Relaxed structures: P-3m1 Ta2C(0001) on C2/c GdNbO4(010)

10 cells of Ta2C(0001) on 3 of GdNbO4(010), with [1-100] along [101]; the film is strained by +2.4% and −5.0% in the plane and +1.2% along its normal. The learned potential PET-MAD placed the film on the substrate, for up to three pairs of terminations. DFT then relaxed up to 6 Å on each side of the interface, with the rest of the substrate held and the rest of the film rigid, and the same atoms of each slab alone.

The interface (30 C, 24 Gd, 24 Nb, 96 O and 60 Ta atoms), relaxed in r2SCAN+rVV10:
234
Lattice="0.3977 5.3099 0 -15.285 0 0 0 0 50.4" pbc="T T F"
O -12.482 1.103 7.566
O -7.386 1.103 7.566
O -2.292 1.103 7.566
O -10.042 4.219 7.567
O -4.947 4.219 7.567
O 0.148 4.219 7.567
Nb -11.464 0.003 8.612
Nb -6.369 0.003 8.612
Nb -1.274 0.003 8.612
Gd -13.812 2.656 8.553
Gd -8.717 2.656 8.553
Gd -3.622 2.656 8.553
O -10.236 1.275 9.433
O -5.141 1.275 9.433
O -0.046 1.275 9.433
O -12.289 4.035 9.428
O -7.194 4.035 9.428
O -2.099 4.035 9.428
O -12.841 1.322 10.243
O -7.746 1.322 10.243
O -2.651 1.322 10.243
O -14.78 3.988 10.244
O -9.685 3.988 10.244
O -4.59 3.988 10.244
Nb -14.012 0.002 11.015
Nb -8.917 0.002 11.015
Nb -3.822 0.002 11.015
Gd -11.263 2.656 11.257
Gd -6.168 2.656 11.257
Gd -1.073 2.656 11.257
O -10.133 0.846 12.133
O -5.038 0.846 12.133
O 0.056 0.846 12.133
O -12.396 4.465 12.13
O -7.301 4.465 12.13
O -2.206 4.465 12.13
O -12.619 1.815 13.007
O -7.524 1.815 13.007
O -2.429 1.815 13.007
O -15.006 3.495 13.007
O -9.911 3.495 13.007
O -4.816 3.495 13.007
Gd -11.464 0 13.902
Gd -6.369 0 13.902
Gd -1.274 0 13.902
Nb -13.812 2.655 14.149
Nb -8.717 2.655 14.149
Nb -3.622 2.655 14.149
O -14.963 1.356 14.97
O -9.868 1.356 14.97
O -4.773 1.356 14.97
O -12.662 3.954 14.97
O -7.567 3.954 14.97
O -2.472 3.954 14.97
O -12.416 1.356 15.674
O -7.321 1.356 15.674
O -2.226 1.356 15.674
O -10.114 3.954 15.674
O -5.019 3.954 15.674
O 0.076 3.954 15.674
Nb -11.265 2.655 16.495
Nb -6.17 2.655 16.495
Nb -1.075 2.655 16.495
Gd -14.011 0 16.742
Gd -8.916 0 16.742
Gd -3.821 0 16.742
O -10.071 1.815 17.637
O -4.976 1.815 17.637
O 0.119 1.815 17.637
O -12.459 3.495 17.637
O -7.363 3.495 17.637
O -2.268 3.495 17.637
O -12.657 0.84 18.514
O -7.562 0.84 18.514
O -2.467 0.84 18.514
O -9.872 4.47 18.514
O -4.777 4.47 18.514
O 0.318 4.47 18.514
Gd -13.812 2.655 19.409
Gd -8.717 2.655 19.409
Gd -3.622 2.655 19.409
Nb -11.464 0 19.656
Nb -6.369 0 19.656
Nb -1.274 0 19.656
O -10.313 1.299 20.477
O -5.218 1.299 20.477
O -0.123 1.299 20.477
O -12.217 4.011 20.477
O -7.122 4.011 20.477
O -2.027 4.011 20.477
O -12.861 1.299 21.182
O -7.765 1.299 21.182
O -2.67 1.299 21.182
O -14.764 4.011 21.182
O -9.669 4.011 21.182
O -4.574 4.011 21.182
Nb -14.011 0 22.003
Nb -8.916 0 22.003
Nb -3.821 0 22.003
Gd -11.265 2.655 22.249
Gd -6.17 2.655 22.249
Gd -1.075 2.655 22.249
O -15.205 0.84 23.144
O -10.11 0.84 23.144
O -5.015 0.84 23.144
O -12.42 4.47 23.144
O -7.325 4.47 23.144
O -2.23 4.47 23.144
O -7.559 1.813 24.014
O -2.427 1.819 23.999
O -4.845 3.489 24.025
O -12.647 1.795 24.082
O -9.923 3.471 24.06
O 0.234 3.455 24.065
Gd -6.348 0.038 24.879
Gd -1.236 0.026 24.938
Gd -11.121 5.276 24.928
Nb -3.548 2.743 25.136
Nb -13.86 2.64 25.226
Nb -8.765 2.594 25.202
O -12.781 4.045 25.83
O -2.621 4.232 25.759
O -9.901 1.232 26.017
O -7.46 3.86 25.967
O -15.017 1.345 26.147
O -4.887 1.583 26.054
O -7.368 1.359 26.644
O -2.293 1.518 26.631
O -5.024 4.095 26.746
O -12.425 1.313 26.78
O -9.932 3.675 26.761
O 0.066 3.852 26.785
Nb -6.183 2.737 27.348
Gd -3.786 0.141 27.58
Gd -8.486 5.222 27.597
Nb -11.067 2.312 27.681
Gd -13.626 5.194 27.652
Nb -1.014 2.51 27.779
O -2.505 3.553 28.292
O -12.245 3.589 28.399
O -6.971 4.009 28.843
O -5.485 1.687 28.917
O -14.634 1.856 29.015
O -8.582 1.772 29.053
Ta -10.274 0.945 30.315
Ta -2.461 3.556 30.328
Ta -7.231 0.884 30.422
Ta -1.074 0.918 30.356
Ta -8.554 3.497 30.374
Ta -5.515 3.514 30.407
Ta -11.64 3.609 30.376
Ta -13.382 0.944 30.526
Ta -4.229 0.896 30.525
Ta -14.675 3.545 30.453
C -2.593 1.781 31.647
C -10.037 4.445 31.629
C -0.891 4.423 31.647
C -11.763 1.817 31.663
C -8.701 1.773 31.696
C -5.687 1.786 31.729
C -6.991 4.421 31.668
C -3.937 4.425 31.706
C -13.104 4.463 31.712
C -14.844 1.794 31.751
Ta -11.905 0.029 32.932
Ta -8.884 0.006 32.932
Ta -2.741 0.005 32.94
Ta -10.198 2.674 32.918
Ta -4.062 2.664 32.95
Ta -1.045 2.68 32.938
Ta -14.993 0.019 32.957
Ta -5.809 0.006 32.966
Ta -13.233 2.699 32.967
Ta -7.139 2.679 32.96
Ta -13.475 0.906 35.382
Ta -10.418 0.906 35.382
Ta -7.361 0.906 35.382
Ta -4.304 0.906 35.382
Ta -1.247 0.906 35.382
Ta -14.804 3.561 35.382
Ta -11.747 3.561 35.382
Ta -8.69 3.561 35.382
Ta -5.633 3.561 35.382
Ta -2.576 3.561 35.382
C -14.942 1.793 36.655
C -11.885 1.793 36.655
C -8.828 1.793 36.655
C -5.771 1.793 36.655
C -2.714 1.793 36.655
C -13.214 4.448 36.655
C -10.157 4.448 36.655
C -7.1 4.448 36.655
C -4.043 4.448 36.655
C -0.987 4.448 36.655
Ta -15.079 0.025 37.928
Ta -12.022 0.025 37.928
Ta -8.965 0.025 37.928
Ta -5.908 0.025 37.928
Ta -2.851 0.025 37.928
Ta -13.351 2.68 37.928
Ta -10.294 2.68 37.928
Ta -7.237 2.68 37.928
Ta -4.18 2.68 37.928
Ta -1.123 2.68 37.928
Ta -13.546 0.925 40.351
Ta -10.489 0.925 40.351
Ta -7.432 0.925 40.351
Ta -4.375 0.925 40.351
Ta -1.318 0.925 40.351
Ta -14.875 3.58 40.351
Ta -11.818 3.58 40.351
Ta -8.761 3.58 40.351
Ta -5.704 3.58 40.351
Ta -2.647 3.58 40.351
C -15.018 1.812 41.626
C -11.961 1.812 41.626
C -8.904 1.812 41.626
C -5.847 1.812 41.626
C -2.79 1.812 41.626
C -13.291 4.467 41.626
C -10.234 4.467 41.626
C -7.177 4.467 41.626
C -4.12 4.467 41.626
C -1.063 4.467 41.626
Ta -15.153 0.046 42.912
Ta -12.096 0.046 42.912
Ta -9.039 0.046 42.912
Ta -5.982 0.046 42.912
Ta -2.925 0.046 42.912
Ta -13.426 2.701 42.912
Ta -10.369 2.701 42.912
Ta -7.312 2.701 42.912
Ta -4.255 2.701 42.912
Ta -1.198 2.701 42.912

The strained slab of P-3m1 Ta2C(0001) alone (30 C and 60 Ta atoms), relaxed in r2SCAN+rVV10:
90
Lattice="0.3977 5.3099 0 -15.285 0 0 0 0 25.6" pbc="T T F"
Ta -13.327 0.885 6.583
Ta -10.27 0.885 6.583
Ta -7.213 0.885 6.583
Ta -4.156 0.885 6.583
Ta -1.099 0.885 6.583
Ta -14.657 3.54 6.583
Ta -11.6 3.54 6.583
Ta -8.543 3.54 6.583
Ta -5.486 3.54 6.583
Ta -2.429 3.54 6.583
C -14.801 1.774 7.816
C -11.744 1.774 7.816
C -8.687 1.774 7.816
C -5.63 1.774 7.816
C -2.573 1.774 7.816
C -13.073 4.429 7.816
C -10.017 4.429 7.816
C -6.96 4.429 7.816
C -3.902 4.429 7.816
C -0.846 4.429 7.816
Ta -14.95 0.009 9.07
Ta -11.893 0.009 9.07
Ta -8.836 0.009 9.07
Ta -5.779 0.009 9.07
Ta -2.722 0.009 9.07
Ta -13.222 2.664 9.07
Ta -10.166 2.664 9.07
Ta -7.109 2.664 9.07
Ta -4.052 2.664 9.07
Ta -0.995 2.664 9.07
Ta -13.456 0.901 11.527
Ta -10.399 0.901 11.527
Ta -7.342 0.901 11.527
Ta -4.285 0.901 11.527
Ta -1.228 0.901 11.527
Ta -14.786 3.556 11.527
Ta -11.729 3.556 11.527
Ta -8.672 3.556 11.527
Ta -5.615 3.556 11.527
Ta -2.558 3.556 11.527
C -14.923 1.788 12.8
C -11.866 1.788 12.8
C -8.809 1.788 12.8
C -5.752 1.788 12.8
C -2.695 1.788 12.8
C -13.196 4.443 12.8
C -10.139 4.443 12.8
C -7.082 4.443 12.8
C -4.025 4.443 12.8
C -0.968 4.443 12.8
Ta -15.06 0.02 14.074
Ta -12.003 0.02 14.074
Ta -8.946 0.02 14.074
Ta -5.889 0.02 14.074
Ta -2.832 0.02 14.074
Ta -13.332 2.675 14.074
Ta -10.275 2.675 14.074
Ta -7.218 2.675 14.074
Ta -4.162 2.675 14.074
Ta -1.105 2.675 14.074
Ta -13.527 0.92 16.496
Ta -10.47 0.92 16.496
Ta -7.413 0.92 16.496
Ta -4.356 0.92 16.496
Ta -1.299 0.92 16.496
Ta -14.857 3.575 16.496
Ta -11.8 3.575 16.496
Ta -8.743 3.575 16.496
Ta -5.686 3.575 16.496
Ta -2.629 3.575 16.496
C -15 1.807 17.771
C -11.943 1.807 17.771
C -8.886 1.807 17.771
C -5.829 1.807 17.771
C -2.772 1.807 17.771
C -13.272 4.462 17.771
C -10.215 4.462 17.771
C -7.158 4.462 17.771
C -4.101 4.462 17.771
C -1.044 4.462 17.771
Ta -15.135 0.041 19.057
Ta -12.078 0.041 19.057
Ta -9.021 0.041 19.057
Ta -5.964 0.041 19.057
Ta -2.907 0.041 19.057
Ta -13.407 2.696 19.057
Ta -10.35 2.696 19.057
Ta -7.293 2.696 19.057
Ta -4.236 2.696 19.057
Ta -1.179 2.696 19.057
